Relaxed structures: F-43m AlP(111)A on Pnma YCuS2(001)

8 cells of AlP(111)A on 2 of YCuS2(001), with [10-1] along [010]; the film is strained by +1.7% and +0.1% in the plane and −0.3% along its normal. The learned potential PET-MAD placed the film on the substrate, for up to three pairs of terminations. DFT then relaxed up to 6 Å on each side of the interface, with the rest of the substrate held and the rest of the film rigid, and the same atoms of each slab alone.

The interface (56 Al, 24 Cu, 56 P, 48 S and 24 Y atoms), relaxed in r2SCAN+rVV10:
208
Lattice="7.8602 0 0 0 13.3977 0 0 0 56" pbc="T T F"
Cu 2.939 6.168 7.101
Cu 6.869 6.168 7.101
S 2.943 3.986 7.399
S 6.873 3.986 7.399
S 0.977 7.311 7.491
S 4.907 7.311 7.491
Y 0.978 4.747 8.912
Y 4.908 4.747 8.912
Y 2.943 8.264 9.174
Y 6.873 8.264 9.174
Cu 0.983 0.521 10.24
Cu 4.913 0.521 10.24
S 0.977 9.412 10.535
S 4.907 9.412 10.535
S 2.945 6.092 10.632
S 6.875 6.092 10.632
S 2.948 12.848 10.615
S 6.878 12.848 10.615
S 0.981 2.71 10.683
S 4.911 2.71 10.683
Cu 0.977 7.266 11.426
Cu 4.907 7.266 11.426
Y 2.946 1.8 12.247
Y 6.876 1.8 12.247
Y 0.982 11.582 12.159
Y 4.912 11.582 12.159
Cu 2.948 6.092 12.971
Cu 6.878 6.092 12.971
S 0.983 0.514 13.744
S 4.913 0.514 13.744
S 2.948 10.664 13.691
S 6.878 10.664 13.691
S 2.948 3.965 13.823
S 6.878 3.965 13.823
S 0.983 7.213 13.77
S 4.913 7.213 13.77
Cu 2.948 12.78 14.548
Cu 6.878 12.78 14.548
Y 0.983 4.905 15.342
Y 4.913 4.905 15.342
Y 2.948 8.492 15.286
Y 6.878 8.492 15.286
Cu 0.983 0.618 16.08
Cu 4.913 0.618 16.08
S 0.983 9.433 16.805
S 4.913 9.433 16.805
S 0.983 2.734 16.937
S 4.913 2.734 16.937
S 2.948 6.185 16.859
S 6.878 6.185 16.859
S 2.948 12.884 16.884
S 6.878 12.884 16.884
Cu 0.983 7.317 17.663
Cu 4.913 7.317 17.663
Y 0.983 11.604 18.401
Y 4.913 11.604 18.401
Y 2.948 1.793 18.457
Y 6.878 1.793 18.457
Cu 2.948 6.081 19.195
Cu 6.878 6.081 19.195
S 2.948 10.664 19.92
S 6.878 10.664 19.92
S 0.983 0.514 19.973
S 4.913 0.514 19.973
S 0.983 7.213 19.999
S 4.913 7.213 19.999
S 2.948 3.965 20.052
S 6.878 3.965 20.052
Cu 2.952 12.787 20.771
Cu 6.874 12.791 20.76
Y 2.954 8.493 21.503
Y 6.871 8.497 21.512
Y 0.983 4.902 21.576
Y 4.913 4.895 21.587
Cu 0.991 0.573 22.287
Cu 4.903 0.58 22.31
S 0.989 9.424 23.025
S 6.876 6.172 23.15
S 4.905 9.444 23.056
S 2.965 12.779 23.11
S 6.853 12.787 23.097
S 0.99 2.708 23.183
S 4.916 2.711 23.21
S 2.95 6.171 23.151
Cu 0.982 7.229 23.504
Cu 4.913 7.241 23.519
Y 2.936 1.567 24.591
Y 6.899 1.572 24.586
Y 0.941 11.531 24.7
Y 4.926 11.496 24.834
S 0.967 0.562 26.06
S 4.925 0.569 26.171
S 6.906 10.454 26.164
S 2.898 10.564 26.243
Cu 2.099 12.449 27.274
Al 6.963 10.44 28.489
Al 4.979 0.513 28.556
Al 2.974 10.379 28.642
Cu 1.038 0.5 28.883
Al 1.042 7.414 29.018
P 2.975 1.576 29.139
Al 6.825 3.844 29.057
Al 3.137 3.858 29.054
P 4.986 5.208 29.094
P 3.204 8.132 29.095
P 6.768 8.194 29.082
P 6.977 1.566 29.154
P 1.047 4.995 29.155
P 1.027 11.626 29.191
P 4.973 11.621 29.168
Al 3.026 8.32 31.449
Al 6.94 8.338 31.433
Al 3.031 1.606 31.532
Al 6.925 1.602 31.54
Al 4.985 5.002 31.488
Al 4.992 11.646 31.545
Al 1.066 11.652 31.55
Al 1.049 4.972 31.599
P 1.048 2.709 32.304
P 4.979 2.75 32.315
P 3.021 6.084 32.309
P 6.944 6.096 32.305
P 1.054 9.403 32.309
P 4.982 9.406 32.305
P 3.03 12.767 32.311
P 6.952 12.762 32.315
Al 1.052 2.715 34.679
Al 4.982 2.715 34.679
Al 3.017 6.064 34.679
Al 6.947 6.064 34.679
Al 1.052 9.414 34.679
Al 4.982 9.414 34.679
Al 3.017 12.763 34.679
Al 6.947 12.763 34.679
P 1.052 0.472 35.454
P 4.982 0.472 35.454
P 3.018 3.822 35.454
P 6.948 3.822 35.454
P 1.052 7.171 35.454
P 4.982 7.171 35.454
P 3.018 10.521 35.454
P 6.948 10.521 35.454
Al 1.052 0.482 37.823
Al 4.982 0.482 37.823
Al 3.017 3.831 37.823
Al 6.947 3.831 37.823
Al 1.052 7.181 37.823
Al 4.982 7.181 37.823
Al 3.017 10.53 37.823
Al 6.947 10.53 37.823
P 3.018 1.589 38.599
P 6.948 1.589 38.599
P 1.052 4.938 38.599
P 4.982 4.938 38.599
P 3.018 8.287 38.599
P 6.948 8.287 38.599
P 1.052 11.637 38.599
P 4.982 11.637 38.599
Al 3.017 1.598 40.968
Al 6.947 1.598 40.968
Al 1.052 4.948 40.968
Al 4.982 4.948 40.968
Al 3.017 8.297 40.968
Al 6.947 8.297 40.968
Al 1.052 11.646 40.968
Al 4.982 11.646 40.968
P 1.052 2.705 41.744
P 4.982 2.705 41.744
P 3.018 6.055 41.744
P 6.948 6.055 41.744
P 1.052 9.404 41.744
P 4.982 9.404 41.744
P 3.018 12.753 41.744
P 6.948 12.753 41.744
Al 1.052 2.715 44.113
Al 4.982 2.715 44.113
Al 3.017 6.064 44.113
Al 6.947 6.064 44.113
Al 1.052 9.414 44.113
Al 4.982 9.414 44.113
Al 3.017 12.763 44.113
Al 6.947 12.763 44.113
P 1.047 0.472 44.82
P 4.987 0.472 44.821
P 6.948 3.811 44.818
P 1.056 7.17 44.821
P 4.977 7.171 44.82
P 3.018 10.51 44.818
P 3.017 3.823 45.053
P 6.947 10.522 45.053
Al 0.903 0.548 47.161
Al 5.118 0.547 47.161
Al 6.939 3.639 47.159
Al 1.188 7.245 47.161
Al 4.833 7.247 47.161
Al 3.009 10.338 47.159
Al 3.01 3.832 47.525
Al 6.94 10.531 47.525
P 3.011 1.473 48.018
P 0.932 4.977 48.032
P 5.085 4.98 48.03
P 6.941 8.172 48.018
P 1.154 11.679 48.03
P 4.862 11.676 48.032
P 6.94 1.562 48.187
P 3.01 8.261 48.187
Al 6.937 6.044 48.91
Al 3.007 12.743 48.91

The strained slab of F-43m AlP(111)A alone (56 Al and 56 P atoms), relaxed in r2SCAN+rVV10:
112
Lattice="7.8602 0 0 0 13.3977 0 0 0 33.6" pbc="T T F"
Al 4.984 0.685 6.872
P 2.845 1.523 6.917
P 7.122 1.523 6.916
Al 3.159 3.792 6.869
Al 6.808 3.792 6.869
P 4.984 5.188 6.924
Al 1.052 7.384 6.872
P 3.191 8.222 6.917
P 6.774 8.223 6.917
Al 2.877 10.491 6.869
Al 7.088 10.492 6.869
P 1.053 11.888 6.924
P 1.053 4.98 6.981
P 4.982 11.678 6.981
Al 3.011 1.616 9.296
Al 6.957 1.616 9.296
Al 4.984 4.977 9.3
Al 3.026 8.315 9.296
Al 6.941 8.315 9.297
Al 1.054 11.677 9.3
Al 1.054 4.97 9.405
Al 4.984 11.669 9.405
P 1.054 2.715 10.129
P 4.984 2.725 10.128
P 3.027 6.08 10.129
P 6.941 6.08 10.129
P 1.054 9.425 10.128
P 4.983 9.414 10.129
P 3.011 12.779 10.129
P 6.957 12.779 10.13
Al 1.053 2.718 12.498
Al 4.983 2.718 12.498
Al 3.018 6.067 12.498
Al 6.948 6.067 12.498
Al 1.053 9.417 12.498
Al 4.983 9.417 12.498
Al 3.018 12.766 12.498
Al 6.948 12.766 12.498
P 1.053 0.475 13.273
P 4.983 0.475 13.273
P 3.018 3.825 13.273
P 6.948 3.825 13.273
P 1.053 7.174 13.273
P 4.983 7.174 13.273
P 3.018 10.524 13.273
P 6.948 10.524 13.273
Al 1.053 0.485 15.642
Al 4.983 0.485 15.642
Al 3.018 3.834 15.642
Al 6.948 3.834 15.642
Al 1.053 7.184 15.642
Al 4.983 7.184 15.642
Al 3.018 10.533 15.642
Al 6.948 10.533 15.642
P 3.018 1.592 16.418
P 6.948 1.592 16.418
P 1.053 4.941 16.418
P 4.983 4.941 16.418
P 3.018 8.291 16.418
P 6.948 8.291 16.418
P 1.053 11.64 16.418
P 4.983 11.64 16.418
Al 3.018 1.601 18.787
Al 6.948 1.601 18.787
Al 1.053 4.951 18.787
Al 4.983 4.951 18.787
Al 3.018 8.3 18.787
Al 6.948 8.3 18.787
Al 1.053 11.65 18.787
Al 4.983 11.65 18.787
P 1.053 2.708 19.563
P 4.983 2.708 19.563
P 3.018 6.058 19.563
P 6.948 6.058 19.563
P 1.053 9.407 19.563
P 4.983 9.407 19.563
P 3.018 12.757 19.563
P 6.948 12.757 19.563
Al 1.053 2.718 21.932
Al 4.983 2.718 21.932
Al 3.018 6.067 21.932
Al 6.948 6.067 21.932
Al 1.053 9.417 21.932
Al 4.983 9.417 21.932
Al 3.018 12.766 21.932
Al 6.948 12.766 21.932
P 1.047 0.475 22.639
P 4.987 0.475 22.64
P 6.949 3.814 22.637
P 1.057 7.174 22.64
P 4.978 7.174 22.639
P 3.019 10.513 22.637
P 3.017 3.826 22.872
P 6.947 10.525 22.872
Al 5.119 0.55 24.98
Al 0.903 0.551 24.98
Al 6.94 3.642 24.978
Al 1.189 7.249 24.98
Al 4.833 7.25 24.98
Al 3.01 10.341 24.978
Al 3.011 3.835 25.344
Al 6.941 10.534 25.344
P 3.012 1.476 25.837
P 5.085 4.983 25.849
P 6.942 8.175 25.837
P 1.155 11.682 25.849
P 0.932 4.98 25.851
P 4.862 11.679 25.851
P 6.94 1.565 26.006
P 3.01 8.264 26.006
Al 6.937 6.048 26.729
Al 3.007 12.746 26.729

The interface (56 Al, 24 Cu, 56 P, 48 S and 24 Y atoms), relaxed in r2SCAN+rVV10:
208
Lattice="7.8602 0 0 0 13.3977 0 0 0 56" pbc="T T F"
Cu 2.939 6.168 7.391
Cu 6.869 6.168 7.391
S 2.943 3.986 7.688
S 6.873 3.986 7.688
S 0.977 7.311 7.781
S 4.907 7.311 7.781
Y 0.978 4.747 9.202
Y 4.908 4.747 9.202
Y 2.943 8.264 9.464
Y 6.873 8.264 9.464
Cu 0.983 0.521 10.53
Cu 4.913 0.521 10.53
S 0.977 9.412 10.824
S 4.907 9.412 10.824
S 2.945 6.092 10.921
S 6.875 6.092 10.921
S 2.948 12.848 10.904
S 6.878 12.848 10.904
S 0.981 2.71 10.973
S 4.911 2.71 10.973
Cu 0.977 7.266 11.716
Cu 4.907 7.266 11.716
Y 0.982 11.582 12.449
Y 4.912 11.582 12.449
Y 2.946 1.8 12.537
Y 6.876 1.8 12.537
Cu 2.948 6.092 13.261
Cu 6.878 6.092 13.261
S 0.983 0.514 14.034
S 4.913 0.514 14.034
S 2.948 10.664 13.98
S 6.878 10.664 13.98
S 2.948 3.965 14.112
S 6.878 3.965 14.112
S 0.983 7.213 14.059
S 4.913 7.213 14.059
Cu 2.948 12.78 14.838
Cu 6.878 12.78 14.838
Y 0.983 4.905 15.632
Y 4.913 4.905 15.632
Y 2.948 8.492 15.576
Y 6.878 8.492 15.576
Cu 0.983 0.618 16.37
Cu 4.913 0.618 16.37
S 2.948 6.185 17.148
S 6.878 6.185 17.148
S 0.983 9.433 17.095
S 4.913 9.433 17.095
S 0.983 2.734 17.227
S 4.913 2.734 17.227
S 2.948 12.884 17.174
S 6.878 12.884 17.174
Cu 0.983 7.317 17.952
Cu 4.913 7.317 17.952
Y 2.948 1.793 18.747
Y 6.878 1.793 18.747
Y 0.983 11.604 18.69
Y 4.913 11.604 18.69
Cu 2.948 6.081 19.484
Cu 6.878 6.081 19.484
S 2.948 10.664 20.21
S 6.878 10.664 20.21
S 0.983 0.514 20.263
S 4.913 0.514 20.263
S 2.948 3.965 20.342
S 6.878 3.965 20.342
S 0.983 7.213 20.288
S 4.913 7.213 20.288
Cu 6.9 12.818 20.976
Cu 2.993 12.778 21.09
Y 2.988 8.422 21.835
Y 6.872 8.458 21.819
Y 0.969 4.89 21.851
Y 4.919 4.917 21.866
Cu 1.544 1.112 22.363
Cu 4.752 0.783 22.591
S 6.883 6.151 23.317
S 6.719 12.97 23.273
S 1.046 9.352 23.373
S 4.845 2.862 23.518
S 2.887 6.044 23.521
S 4.931 9.163 23.541
S 2.898 13.058 23.487
S 0.93 2.873 23.562
Cu 0.946 7.178 23.954
Y 0.826 11.661 24.604
Y 4.835 11.571 24.7
Cu 6.202 7.656 24.926
Y 6.776 1.674 24.967
Y 2.902 3.757 25.299
Cu 2.927 0.594 25.862
S 6.843 10.405 26.023
S 4.586 1.974 26.588
S 1.064 2.11 26.633
S 2.757 11.793 26.555
P 6.662 12.472 26.63
P 6.595 7.345 27.08
Cu 0.861 13.27 27.113
Al 2.752 5.165 28.33
Al 6.644 5.497 28.733
Al 0.469 8.329 28.664
Al 4.955 8.325 28.702
Al 4.657 1.886 28.871
Al 0.835 1.974 28.938
Al 2.764 11.743 28.874
Al 6.634 11.989 28.955
P 2.72 9.433 29.272
P 6.653 3.073 29.43
P 2.772 3.062 29.62
P 0.868 6.209 29.576
P 4.585 6.207 29.624
P 6.655 9.733 29.613
P 0.83 13.027 29.577
P 4.63 13.025 29.617
Al 2.733 9.577 31.747
Al 6.668 2.996 31.847
Al 0.792 6.29 31.915
Al 4.679 6.293 31.948
Al 2.748 2.999 31.957
Al 6.665 9.673 31.964
Al 0.797 13.013 31.982
Al 4.685 12.997 31.977
P 2.742 0.741 32.718
P 6.67 0.735 32.667
P 0.76 4.057 32.707
P 4.724 4.057 32.719
P 2.73 7.413 32.708
P 6.67 7.409 32.687
P 0.816 10.746 32.664
P 4.654 10.734 32.674
Al 2.736 0.715 35.065
Al 6.666 0.715 35.065
Al 0.771 4.064 35.065
Al 4.701 4.064 35.065
Al 2.736 7.414 35.065
Al 6.666 7.414 35.065
Al 0.771 10.763 35.065
Al 4.701 10.763 35.065
P 0.771 1.822 35.84
P 4.701 1.822 35.84
P 2.736 5.171 35.84
P 6.666 5.171 35.84
P 0.771 8.521 35.84
P 4.701 8.521 35.84
P 2.736 11.87 35.84
P 6.666 11.87 35.84
Al 0.771 1.831 38.209
Al 4.701 1.831 38.209
Al 2.736 5.181 38.209
Al 6.666 5.181 38.209
Al 0.771 8.53 38.209
Al 4.701 8.53 38.209
Al 2.736 11.88 38.209
Al 6.666 11.88 38.209
P 2.736 2.938 38.985
P 6.666 2.938 38.985
P 0.771 6.288 38.985
P 4.701 6.288 38.985
P 2.736 9.637 38.985
P 6.666 9.637 38.985
P 0.771 12.987 38.985
P 4.701 12.987 38.985
Al 2.736 2.948 41.354
Al 6.666 2.948 41.354
Al 0.771 6.297 41.354
Al 4.701 6.297 41.354
Al 2.736 9.647 41.354
Al 6.666 9.647 41.354
Al 0.771 12.996 41.354
Al 4.701 12.996 41.354
P 2.736 0.705 42.13
P 6.666 0.705 42.13
P 0.771 4.055 42.13
P 4.701 4.055 42.13
P 2.736 7.404 42.13
P 6.666 7.404 42.13
P 0.771 10.754 42.13
P 4.701 10.754 42.13
Al 2.712 0.717 44.503
Al 6.677 0.717 44.504
Al 0.765 4.036 44.506
Al 4.695 4.053 44.497
Al 2.747 7.415 44.504
Al 6.642 7.415 44.503
Al 4.695 10.735 44.506
Al 0.765 10.752 44.497
P 0.764 1.811 45.25
P 4.695 8.509 45.25
P 4.693 1.783 45.278
P 2.709 5.173 45.278
P 6.68 5.174 45.278
P 0.763 8.482 45.278
P 2.75 11.872 45.278
P 6.639 11.872 45.278
Al 0.761 1.807 47.629
Al 4.69 2.263 47.595
Al 3.148 4.92 47.592
Al 6.237 4.92 47.591
Al 4.691 8.506 47.629
Al 0.76 8.961 47.595
Al 2.307 11.619 47.591
Al 7.078 11.619 47.592
P 2.693 2.887 48.567
P 6.689 2.886 48.566
P 4.691 6.309 48.576
P 2.759 9.585 48.566
P 6.623 9.585 48.567
P 0.761 13.008 48.576

The strained slab of F-43m AlP(111)A alone (56 Al and 56 P atoms), relaxed in r2SCAN+rVV10:
112
Lattice="7.8602 0 0 0 13.3977 0 0 0 34.56" pbc="T T F"
P 4.8 4.177 6.579
P 4.803 10.878 6.58
Al 3.196 5.2 8.082
Al 6.407 5.2 8.082
Al 3.198 11.899 8.083
Al 6.407 11.899 8.084
Al 4.803 2.375 8.168
Al 4.802 9.075 8.168
P 0.872 6.243 8.622
P 0.873 12.942 8.623
Al 0.873 1.851 8.714
Al 0.872 8.551 8.714
P 4.802 0.025 8.943
P 4.801 6.723 8.941
P 2.767 3.091 9.102
P 6.839 3.091 9.102
P 2.766 9.79 9.102
P 6.838 9.79 9.103
Al 0.874 6.363 11.153
Al 0.873 13.062 11.153
Al 4.804 6.503 11.295
Al 4.803 13.204 11.296
Al 2.83 3.061 11.437
Al 6.779 3.061 11.437
Al 2.828 9.76 11.438
Al 6.776 9.759 11.438
P 2.795 0.795 12.099
P 6.812 0.795 12.099
P 0.874 4.202 12.132
P 4.804 4.223 12.099
P 2.796 7.493 12.099
P 6.811 7.493 12.099
P 0.872 10.9 12.132
P 4.802 10.922 12.099
Al 2.837 0.828 14.477
Al 6.768 0.828 14.477
Al 0.873 4.177 14.477
Al 4.803 4.177 14.477
Al 2.837 7.527 14.477
Al 6.768 7.527 14.477
Al 0.873 10.876 14.477
Al 4.803 10.876 14.477
P 0.873 1.935 15.253
P 4.803 1.935 15.253
P 2.838 5.284 15.253
P 6.768 5.284 15.253
P 0.873 8.633 15.253
P 4.803 8.633 15.253
P 2.838 11.983 15.253
P 6.768 11.983 15.253
Al 0.873 1.944 17.622
Al 4.803 1.944 17.622
Al 2.837 5.294 17.622
Al 6.768 5.294 17.622
Al 0.873 8.643 17.622
Al 4.803 8.643 17.622
Al 2.837 11.992 17.622
Al 6.768 11.992 17.622
P 2.838 3.051 18.398
P 6.768 3.051 18.398
P 0.873 6.401 18.398
P 4.803 6.401 18.398
P 2.838 9.75 18.398
P 6.768 9.75 18.398
P 0.873 13.099 18.398
P 4.803 13.099 18.398
Al 2.837 3.061 20.767
Al 6.768 3.061 20.767
Al 0.873 6.41 20.767
Al 4.803 6.41 20.767
Al 2.837 9.759 20.767
Al 6.768 9.759 20.767
Al 0.873 13.109 20.767
Al 4.803 13.109 20.767
P 2.838 0.818 21.542
P 6.768 0.818 21.542
P 0.873 4.168 21.542
P 4.803 4.168 21.542
P 2.838 7.517 21.542
P 6.768 7.517 21.542
P 0.873 10.866 21.542
P 4.803 10.866 21.542
Al 2.813 0.829 23.916
Al 6.779 0.829 23.917
Al 0.867 4.149 23.918
Al 4.796 4.166 23.909
Al 2.849 7.528 23.917
Al 6.743 7.528 23.916
Al 4.797 10.848 23.918
Al 0.866 10.864 23.909
P 0.866 1.923 24.662
P 4.795 1.895 24.69
P 2.81 5.286 24.691
P 6.781 5.286 24.69
P 0.865 8.594 24.69
P 4.796 8.622 24.662
P 2.851 11.985 24.69
P 6.74 11.984 24.691
Al 0.863 1.92 27.041
Al 4.792 2.375 27.008
Al 3.249 5.033 27.005
Al 6.338 5.033 27.004
Al 4.793 8.619 27.041
Al 0.862 9.074 27.008
Al 2.408 11.732 27.004
Al 7.179 11.731 27.005
P 2.794 2.999 27.979
P 6.791 2.998 27.979
P 4.793 6.422 27.988
P 2.861 9.697 27.979
P 6.724 9.698 27.979
P 0.863 13.121 27.988
